Relaxed structures from a DFT study of the gas-phase reaction SiCl(CH3)3 + Si(OOH)(OSiH3)3 → Si(CH3)3(OOSi(OSiH3)3) + HCl; second reactant: a molecular model of a hydroperoxide, surface modeled: silica

They can include metastable forms and fragments. Learned potentials proposed many of the starting structures.

A free molecule (3 C, 18 H, 5 O and 5 Si atoms, singlet), relaxed in ωB97X-D3(BJ):
31
pbc="F F F"
C -1.471 2.785 0.475
H -2.241 3.335 1.039
H -0.484 3.125 0.824
H -1.569 3.05 -0.589
Si -1.658 0.953 0.725
C -1.473 0.484 2.514
H -2.258 0.962 3.122
H -1.552 -0.606 2.646
H -0.495 0.808 2.901
C -3.21 0.274 -0.041
H -3.254 0.504 -1.117
H -3.265 -0.819 0.08
H -4.1 0.716 0.437
O -0.468 0.147 -0.19
O 0.833 0.563 0.317
Si 1.8 -0.435 -0.61
O 3.315 -0.114 -0.168
Si 4.451 -0.852 0.769
H 4.982 -2.051 0.074
H 5.544 0.121 0.999
H 3.857 -1.257 2.068
O 1.459 -1.986 -0.288
Si 0.087 -2.886 -0.161
H -0.628 -2.579 1.103
H -0.813 -2.648 -1.316
H 0.504 -4.31 -0.144
O 1.579 -0.104 -2.173
Si 0.388 0.556 -3.098
H -0.797 -0.334 -3.151
H -0.006 1.889 -2.58
H 0.943 0.711 -4.466

The reactants' complex (3 C, 1 Cl, 19 H, 5 O and 5 Si atoms, singlet), relaxed in ωB97X-D3(BJ):
33
pbc="F F F"
C -0.809 2.393 0.035
H -0.575 3.178 0.772
H 0.105 1.815 -0.162
H -1.111 2.88 -0.905
Si -2.164 1.297 0.675
C -1.725 0.457 2.269
H -1.526 1.211 3.048
H -2.551 -0.184 2.613
H -0.829 -0.171 2.154
C -3.786 2.2 0.784
H -4.594 1.523 1.102
H -4.063 2.634 -0.189
H -3.715 3.019 1.519
Cl -2.449 -0.212 -0.763
O -0.245 -2.589 -0.089
H -1.004 -1.999 -0.257
O 0.512 -1.805 0.857
Si 1.744 -1.192 -0.084
O 2.648 -0.334 0.937
Si 2.728 1.166 1.597
H 1.503 1.438 2.393
H 3.917 1.217 2.478
H 2.846 2.189 0.527
O 1.126 -0.218 -1.22
Si 0.642 -0.26 -2.792
H -0.359 -1.332 -3.009
H 0.053 1.061 -3.115
H 1.82 -0.511 -3.661
O 2.616 -2.371 -0.749
Si 2.354 -3.808 -1.513
H 1.83 -4.817 -0.564
H 1.4 -3.616 -2.634
H 3.661 -4.258 -2.052
